Relaxed structures from a DFT study of these cases, among others:
- the reaction Al* + F* + C2H6(g) → Al(C2H5)* + HF(g) at the added Al atom (originally bonded to 5 F) on α-AlF3(01-12) with one added AlF3 unit
- the reaction Al(C2H5)* + 2 F* → AlF2(C2H5)(g) at the added Al atom (originally bonded to 5 F) on α-AlF3(01-12) with one added AlF3 unit
- the reaction Al* + 3 F* → AlF3(g) at the added Al atom (originally bonded to 5 F) on α-AlF3(01-12) with one added AlF3 unit
- the reaction Al* + 3 F* + C2H6(g) → AlF2(C2H5)(g) + HF(g) at the added Al atom (originally bonded to 5 F) on α-AlF3(01-12) with one added AlF3 unit
- the etch reaction AlF3(s) + C2H6(g) → AlF2(C2H5)(g) + HF(g) of bulk AlF3 (R-3c)
- gaseous AlF2(C2H5)
- the reaction Al* + F* + Zn(C2H5)2(g) → Al(C2H5)* + ZnF(C2H5)(g) at the added Al atom (originally bonded to 5 F) on α-AlF3(01-12) with one added AlF3 unit
- the reaction Al* + 3 F* + Zn(C2H5)2(g) → AlF2(C2H5)(g) + ZnF(C2H5)(g) at the added Al atom (originally bonded to 5 F) on α-AlF3(01-12) with one added AlF3 unit

They can include metastable forms and reference structures, such as a clean host or a free molecule. Learned potentials proposed many of the starting structures, and made any amorphous part.

A slab (Al49C2F146H5), relaxed in r2SCAN+rVV10 with the first 56 atoms held:
202
Lattice="13.872 0 0 0.5614 13.8607 0 0 0 32.5" pbc="T T F"
F 6.68 0.451 6
F 13.616 0.451 6.001
F 3.353 3.916 6
F 10.285 3.914 6.001
F 6.958 7.379 6.001
F 13.898 7.383 6
F 3.633 10.847 6
F 10.57 10.849 6.001
F 1.965 0.369 7.363
F 8.901 0.369 7.363
F 3.991 1.794 7.396
F 10.927 1.794 7.397
F 5.574 3.834 7.363
F 12.509 3.834 7.362
F 0.663 5.26 7.395
F 7.6 5.259 7.396
F 2.246 7.3 7.363
F 9.181 7.299 7.362
F 4.272 8.725 7.396
F 11.207 8.725 7.395
F 5.854 10.765 7.363
F 12.791 10.765 7.363
F 0.944 12.19 7.396
F 7.88 12.19 7.396
Al 0.153 0.141 7.579
Al 7.089 0.141 7.579
Al 3.762 3.606 7.579
Al 10.697 3.606 7.58
Al 0.434 7.072 7.579
Al 7.37 7.071 7.579
Al 4.042 10.536 7.579
Al 10.978 10.537 7.579
Al 3.605 0.18 7.966
Al 10.541 0.18 7.967
Al 0.277 3.646 7.966
Al 7.214 3.645 7.967
Al 3.886 7.111 7.966
Al 10.822 7.111 7.965
Al 0.559 10.576 7.966
Al 7.494 10.576 7.966
F 6.93 1.913 8.076
F 13.866 1.913 8.076
F 2.002 3.298 8.083
F 8.938 3.297 8.086
F 3.603 5.378 8.076
F 10.539 5.378 8.075
F 5.611 6.763 8.085
F 12.546 6.763 8.082
F 7.211 8.843 8.075
F 14.147 8.843 8.077
F 2.283 10.227 8.084
F 9.219 10.228 8.083
F 3.883 12.308 8.076
F 10.819 12.308 8.077
F 5.891 13.693 8.084
F 12.827 13.693 8.084
F 11.034 3.354 9.427
F 0.813 6.846 9.406
F 7.741 6.805 9.428
F 4.417 10.25 9.418
F 11.349 10.275 9.431
F 8.044 13.734 9.424
F 4.089 3.347 9.458
F 1.082 13.784 9.462
F 3.294 0.619 9.604
F 10.252 0.603 9.625
F 13.89 4.012 9.613
F 6.956 4.063 9.626
F 3.562 7.528 9.613
F 10.497 7.539 9.611
F 14.118 10.95 9.625
F 7.182 10.992 9.619
F 5.478 0.588 10.846
F 4.565 12.383 10.83
F 12.408 0.614 10.942
F 7.656 2.007 10.911
F 4.264 5.462 10.88
F 11.199 5.493 10.895
F 5.721 7.515 10.871
F 12.652 7.591 10.885
F 7.867 8.94 10.903
F 2.404 10.965 10.891
F 9.339 10.999 10.896
F 11.503 12.414 10.894
F 9.074 4.091 10.988
F 0.947 8.934 10.968
Al 7.225 0.273 11.142
F 0.688 2.021 11.102
F 2.124 4.052 11.09
Al 0.53 7.213 11.128
Al 7.467 7.196 11.146
Al 4.155 10.652 11.133
Al 0.285 0.252 11.225
Al 3.907 3.72 11.214
Al 10.812 3.743 11.158
Al 11.094 10.68 11.15
Al 3.762 0.253 11.304
Al 4.006 7.185 11.343
Al 10.94 7.228 11.345
Al 10.692 0.285 11.369
Al 7.359 3.733 11.386
Al 0.371 3.775 11.353
F 13.939 5.542 11.429
Al 0.688 10.663 11.381
Al 7.626 10.671 11.359
F 12.507 3.368 11.505
F 3.515 2.001 11.642
F 10.403 2.046 11.633
F 5.638 3.346 11.552
F 7.079 5.498 11.628
F 2.246 6.859 11.594
F 9.186 6.888 11.612
F 3.768 8.955 11.612
F 10.675 8.988 11.617
F 5.871 10.346 11.619
F 12.802 10.336 11.634
F 7.381 12.435 11.621
F 14.304 12.398 11.578
F 2.587 13.763 11.587
F 9.497 13.798 11.62
F 6.896 0.732 12.888
F 3.859 4.184 12.944
F 10.695 4.207 12.942
F 14.091 7.489 12.925
F 7.137 7.645 12.889
F 3.845 11.125 12.875
F 10.793 11.158 12.894
F 13.888 0.481 12.978
F 4.792 13.74 12.989
F 11.073 0.007 13.089
F 7.689 3.488 13.133
F 0.364 3.935 13.114
F 4.396 6.921 13.058
F 11.319 6.966 13.063
F 1.062 10.422 13.119
F 8.003 10.394 13.088
F 2.199 0.625 14.236
F 4.326 2.033 14.298
F 2.334 7.481 14.34
F 9.061 0.621 14.41
F 11.237 2.167 14.388
F 9.273 7.588 14.372
F 4.506 9.034 14.392
F 11.447 9.097 14.4
F 5.983 10.995 14.441
F 8.136 12.525 14.425
Al 7.323 0.402 14.532
F 2.22 3.429 14.467
F 7.838 5.6 14.522
Al 7.534 7.333 14.542
Al 4.244 10.768 14.519
Al 11.188 10.837 14.547
F 12.937 11.03 14.506
Al 10.923 3.883 14.63
Al 0.608 7.312 14.602
F 1.274 12.499 14.601
Al 3.914 0.335 14.725
Al 0.446 0.392 14.736
F 13.926 2.126 14.668
Al 3.973 3.773 14.705
F 5.727 4.047 14.666
Al 10.847 0.417 14.916
Al 0.535 3.796 14.905
Al 4.096 7.27 14.88
Al 11.02 7.365 14.885
Al 7.756 10.776 14.926
Al 7.484 3.836 15.017
F 0.866 5.587 15.024
Al 0.834 10.778 14.99
F 5.672 0.064 15.118
F 9.295 3.522 15.117
F 12.621 4.122 15.146
F 3.747 5.499 15.096
F 10.693 5.572 15.092
F 5.901 7.008 15.113
F 12.813 7.046 15.101
F 2.643 10.45 15.143
F 9.556 10.496 15.115
F 4.133 12.449 15.112
F 12.609 0.078 15.161
F 7.198 2.017 15.194
F 0.525 8.959 15.154
F 7.428 8.978 15.159
F 11.056 12.476 15.162
F 1.065 0.803 16.401
F 3.51 0.82 16.384
F 3.596 3.254 16.403
F 3.744 7.719 16.447
F 10.51 0.905 16.475
F 10.724 7.781 16.47
F 7.458 11.208 16.506
F 1.036 3.373 16.572
F 7.342 4.201 16.632
F 0.55 11.07 16.601
Al 2.305 2.054 17.062
C 2.35 2.01 18.981
H 2.117 0.99 19.309
H 3.383 2.185 19.303
H 0.368 2.833 19.413
H 1.647 4.039 19.406
C 1.413 3.007 19.679
H 1.486 2.937 20.766

A slab (Al49C2F146H5), relaxed in r2SCAN+rVV10 with the first 56 atoms held:
202
Lattice="13.872 0 0 0.5614 13.8607 0 0 0 32.5" pbc="T T F"
F 6.68 0.451 6
F 13.616 0.451 6.001
F 3.353 3.916 6
F 10.285 3.914 6.001
F 6.958 7.379 6.001
F 13.898 7.383 6
F 3.633 10.847 6
F 10.57 10.849 6.001
F 1.965 0.369 7.363
F 8.901 0.369 7.363
F 3.991 1.794 7.396
F 10.927 1.794 7.397
F 5.574 3.834 7.363
F 12.509 3.834 7.362
F 0.663 5.26 7.395
F 7.6 5.259 7.396
F 2.246 7.3 7.363
F 9.181 7.299 7.362
F 4.272 8.725 7.396
F 11.207 8.725 7.395
F 5.854 10.765 7.363
F 12.791 10.765 7.363
F 0.944 12.19 7.396
F 7.88 12.19 7.396
Al 0.153 0.141 7.579
Al 7.089 0.141 7.579
Al 3.762 3.606 7.579
Al 10.697 3.606 7.58
Al 0.434 7.072 7.579
Al 7.37 7.071 7.579
Al 4.042 10.536 7.579
Al 10.978 10.537 7.579
Al 3.605 0.18 7.966
Al 10.541 0.18 7.967
Al 0.277 3.646 7.966
Al 7.214 3.645 7.967
Al 3.886 7.111 7.966
Al 10.822 7.111 7.965
Al 0.559 10.576 7.966
Al 7.494 10.576 7.966
F 6.93 1.913 8.076
F 13.866 1.913 8.076
F 2.002 3.298 8.083
F 8.938 3.297 8.086
F 3.603 5.378 8.076
F 10.539 5.378 8.075
F 5.611 6.763 8.085
F 12.546 6.763 8.082
F 7.211 8.843 8.075
F 14.147 8.843 8.077
F 2.283 10.227 8.084
F 9.219 10.228 8.083
F 3.883 12.308 8.076
F 10.819 12.308 8.077
F 5.891 13.693 8.084
F 12.827 13.693 8.084
F 11.081 3.34 9.42
F 0.81 6.807 9.425
F 7.75 6.808 9.422
F 4.418 10.263 9.42
F 11.357 10.272 9.425
F 1.091 13.732 9.422
F 8.03 13.731 9.423
F 4.121 3.355 9.457
F 3.281 0.611 9.606
F 10.232 0.602 9.617
F 6.906 4.069 9.614
F 13.855 4.072 9.617
F 3.575 7.521 9.62
F 10.511 7.536 9.615
F 7.18 10.999 9.615
F 14.117 11.001 9.616
F 5.458 0.586 10.877
F 12.396 0.6 10.89
F 0.67 2.014 10.879
F 7.616 2.007 10.876
F 2.137 4.06 10.942
F 9.074 4.068 10.862
F 4.276 5.474 10.934
F 11.215 5.485 10.883
F 5.737 7.528 10.874
F 12.673 7.534 10.881
F 0.945 8.949 10.883
F 7.884 8.949 10.882
F 2.408 10.994 10.883
F 9.346 10.996 10.879
F 4.552 12.402 10.85
F 11.496 12.413 10.887
Al 0.275 0.277 11.135
Al 7.214 0.275 11.141
Al 10.819 3.744 11.138
Al 0.552 7.208 11.143
Al 7.487 7.205 11.139
Al 4.16 10.667 11.136
Al 11.097 10.674 11.141
Al 3.891 3.734 11.217
Al 3.741 0.269 11.315
Al 7.362 3.742 11.346
Al 10.679 0.282 11.355
Al 0.417 3.747 11.356
Al 4.024 7.206 11.359
Al 10.96 7.212 11.352
Al 0.694 10.675 11.351
Al 7.632 10.675 11.351
F 3.498 2.012 11.625
F 10.428 2.044 11.613
F 5.622 3.394 11.607
F 12.533 3.418 11.598
F 7.106 5.507 11.61
F 14.031 5.512 11.616
F 2.267 6.893 11.617
F 9.207 6.89 11.611
F 3.771 8.977 11.611
F 10.709 8.977 11.614
F 5.877 10.354 11.613
F 12.814 10.354 11.615
F 7.382 12.437 11.612
F 14.317 12.44 11.616
F 2.552 13.804 11.602
F 9.491 13.81 11.614
F 6.908 0.723 12.881
F 13.869 0.745 12.879
F 10.526 4.206 12.878
F 7.182 7.68 12.872
F 14.115 7.677 12.881
F 3.857 11.147 12.879
F 10.789 11.139 12.88
F 7.804 3.473 13.044
F 3.634 4.136 12.964
F 4.668 13.775 13.032
F 11.067 0.012 13.075
F 0.756 3.467 13.076
F 11.347 6.946 13.072
F 4.421 6.973 13.073
F 1.083 10.4 13.072
F 8.022 10.416 13.073
F 4.257 2.049 14.299
F 5.775 4.109 14.309
F 9.06 0.642 14.442
F 11.202 2.142 14.418
F 0.928 5.614 14.43
F 7.9 5.622 14.382
F 2.394 7.584 14.423
F 9.335 7.587 14.424
F 4.556 9.082 14.425
F 11.481 9.081 14.414
F 12.941 11.033 14.431
F 6.004 11.056 14.41
F 1.223 12.537 14.383
F 8.164 12.547 14.438
Al 0.361 0.405 14.529
Al 7.321 0.427 14.541
F 2.129 0.603 14.54
Al 10.914 3.883 14.534
F 12.657 4.098 14.469
Al 7.592 7.35 14.52
Al 0.657 7.35 14.53
Al 4.27 10.807 14.525
Al 11.195 10.814 14.529
Al 4.053 3.83 14.701
Al 3.911 0.364 14.793
Al 10.818 0.4 14.921
Al 0.564 3.858 14.914
Al 7.486 3.882 14.878
Al 4.164 7.316 14.913
Al 11.096 7.334 14.915
Al 0.834 10.794 14.907
Al 7.77 10.797 14.917
F 2.325 3.508 15.034
F 5.67 0.066 15.06
F 12.616 0.067 15.093
F 0.235 2.041 15.138
F 7.17 2.083 15.073
F 9.29 3.56 15.103
F 10.784 5.537 15.125
F 3.842 5.553 15.093
F 5.973 7.02 15.1
F 12.897 7.035 15.101
F 0.528 9.002 15.141
F 7.455 9.001 15.12
F 2.642 10.505 15.096
F 9.568 10.49 15.107
F 11.067 12.459 15.132
F 4.146 12.471 15.17
F 4.456 3.389 16.403
F 10.562 0.809 16.509
F 3.71 0.867 16.492
F 0.312 4.244 16.514
F 7.194 4.316 16.458
F 3.883 7.758 16.493
F 10.812 7.755 16.498
F 0.573 11.25 16.485
F 7.452 11.204 16.497
F 6.108 1.439 17.469
Al 4.574 2.053 17.574
H 2.541 2.582 18.932
C 3.604 2.47 19.179
H 4.03 4.621 19.209
H 3.654 1.627 19.877
C 4.111 3.752 19.866
H 5.159 3.665 20.159
H 3.539 3.975 20.769

A slab (Al49C2F146H5), relaxed in r2SCAN+rVV10 with the first 56 atoms held:
202
Lattice="13.872 0 0 0.5614 13.8607 0 0 0 32.5" pbc="T T F"
F 6.68 0.451 6
F 13.616 0.451 6.001
F 3.353 3.916 6
F 10.285 3.914 6.001
F 6.958 7.379 6.001
F 13.898 7.383 6
F 3.633 10.847 6
F 10.57 10.849 6.001
F 1.965 0.369 7.363
F 8.901 0.369 7.363
F 3.991 1.794 7.396
F 10.927 1.794 7.397
F 5.574 3.834 7.363
F 12.509 3.834 7.362
F 0.663 5.26 7.395
F 7.6 5.259 7.396
F 2.246 7.3 7.363
F 9.181 7.299 7.362
F 4.272 8.725 7.396
F 11.207 8.725 7.395
F 5.854 10.765 7.363
F 12.791 10.765 7.363
F 0.944 12.19 7.396
F 7.88 12.19 7.396
Al 0.153 0.141 7.579
Al 7.089 0.141 7.579
Al 3.762 3.606 7.579
Al 10.697 3.606 7.58
Al 0.434 7.072 7.579
Al 7.37 7.071 7.579
Al 4.042 10.536 7.579
Al 10.978 10.537 7.579
Al 3.605 0.18 7.966
Al 10.541 0.18 7.967
Al 0.277 3.646 7.966
Al 7.214 3.645 7.967
Al 3.886 7.111 7.966
Al 10.822 7.111 7.965
Al 0.559 10.576 7.966
Al 7.494 10.576 7.966
F 6.93 1.913 8.076
F 13.866 1.913 8.076
F 2.002 3.298 8.083
F 8.938 3.297 8.086
F 3.603 5.378 8.076
F 10.539 5.378 8.075
F 5.611 6.763 8.085
F 12.546 6.763 8.082
F 7.211 8.843 8.075
F 14.147 8.843 8.077
F 2.283 10.227 8.084
F 9.219 10.228 8.083
F 3.883 12.308 8.076
F 10.819 12.308 8.077
F 5.891 13.693 8.084
F 12.827 13.693 8.084
F 4.142 3.336 9.424
F 11.073 3.343 9.425
F 0.812 6.802 9.418
F 7.746 6.806 9.424
F 4.425 10.262 9.417
F 11.353 10.271 9.424
F 8.036 13.734 9.42
F 1.078 13.755 9.46
F 3.287 0.618 9.605
F 10.246 0.604 9.62
F 6.897 4.07 9.615
F 13.839 4.053 9.618
F 3.573 7.532 9.616
F 10.504 7.535 9.614
F 7.182 11 9.616
F 14.118 10.995 9.615
F 5.465 0.601 10.848
F 12.403 0.602 10.943
F 0.671 2.009 10.939
F 7.603 2.018 10.887
F 2.133 4.057 10.874
F 9.06 4.067 10.874
F 4.272 5.476 10.889
F 11.206 5.485 10.882
F 5.735 7.526 10.878
F 12.668 7.531 10.872
F 0.949 8.94 10.867
F 7.881 8.949 10.886
F 2.415 10.984 10.871
F 9.345 10.997 10.884
F 4.572 12.407 10.857
F 11.492 12.413 10.885
Al 7.212 0.278 11.134
Al 3.879 3.736 11.139
Al 10.814 3.744 11.143
Al 0.549 7.207 11.135
Al 7.487 7.209 11.141
Al 4.163 10.669 11.129
Al 11.1 10.675 11.142
Al 0.282 0.269 11.222
Al 3.752 0.276 11.314
Al 4.021 7.207 11.349
Al 10.684 0.283 11.361
Al 0.414 3.744 11.357
Al 7.351 3.749 11.35
Al 10.957 7.213 11.35
Al 0.698 10.666 11.35
Al 7.633 10.678 11.352
F 3.508 2.032 11.62
F 10.42 2.048 11.614
F 5.598 3.42 11.611
F 12.528 3.429 11.616
F 7.099 5.51 11.617
F 14.033 5.512 11.598
F 2.268 6.886 11.609
F 9.202 6.889 11.613
F 3.779 8.972 11.616
F 10.704 8.976 11.612
F 12.814 10.343 11.61
F 5.879 10.353 11.612
F 7.379 12.443 11.613
F 14.325 12.416 11.624
F 2.585 13.791 11.612
F 9.483 13.819 11.608
F 6.884 0.74 12.878
F 3.573 4.178 12.886
F 10.488 4.214 12.875
F 7.177 7.675 12.879
F 14.111 7.673 12.869
F 10.792 11.138 12.879
F 3.86 11.152 12.862
F 4.218 0.005 13.028
F 0.04 0.671 12.972
F 11.039 0.007 13.076
F 0.824 3.522 13.064
F 7.734 3.476 13.072
F 4.416 6.922 13.065
F 11.342 6.942 13.07
F 1.092 10.356 13.061
F 8.013 10.411 13.076
F 2.199 0.668 14.319
F 1.246 12.487 14.344
F 9.045 0.635 14.419
F 11.189 2.159 14.414
F 5.712 4.097 14.406
F 12.646 4.137 14.38
F 0.947 5.626 14.409
F 7.859 5.613 14.419
F 2.401 7.575 14.389
F 9.326 7.567 14.421
F 4.564 9.066 14.361
F 11.472 9.079 14.406
F 6.002 11.033 14.434
F 12.946 11.024 14.435
F 8.126 12.547 14.419
Al 7.313 0.423 14.524
F 4.272 2.141 14.54
Al 3.971 3.901 14.542
Al 10.912 3.892 14.523
Al 0.654 7.354 14.519
Al 7.586 7.352 14.528
Al 4.266 10.792 14.501
Al 11.203 10.817 14.53
Al 0.433 0.371 14.72
Al 3.895 0.372 14.791
Al 10.829 0.403 14.914
Al 0.532 3.878 14.901
Al 7.484 3.869 14.91
Al 4.156 7.338 14.895
Al 11.097 7.334 14.913
Al 0.849 10.797 14.898
Al 7.775 10.793 14.919
F 5.663 0.111 15.126
F 12.588 0.075 15.074
F 0.232 2.115 15.051
F 7.17 2.064 15.13
F 2.353 3.571 15.118
F 9.278 3.571 15.101
F 3.855 5.543 15.14
F 10.779 5.537 15.135
F 5.957 7.031 15.1
F 12.895 7.032 15.09
F 0.538 8.992 15.133
F 7.459 8.997 15.137
F 2.662 10.469 15.099
F 9.567 10.491 15.096
F 4.135 12.465 15.091
F 11.058 12.457 15.137
F 0.943 0.108 16.422
F 3.527 0.67 16.498
F 10.504 0.832 16.487
F 0.226 4.324 16.471
F 7.16 4.273 16.49
F 3.856 7.793 16.465
F 10.802 7.766 16.491
F 0.592 11.19 16.494
F 7.478 11.221 16.499
Al 2.181 0.341 17.682
H 3.286 11.771 17.952
F 1.904 1.846 18.285
C 3.081 12.582 18.663
H 1.019 11.954 19.008
H 4.002 12.694 19.246
C 1.921 12.163 19.584
H 2.163 11.26 20.148
H 1.682 12.942 20.311
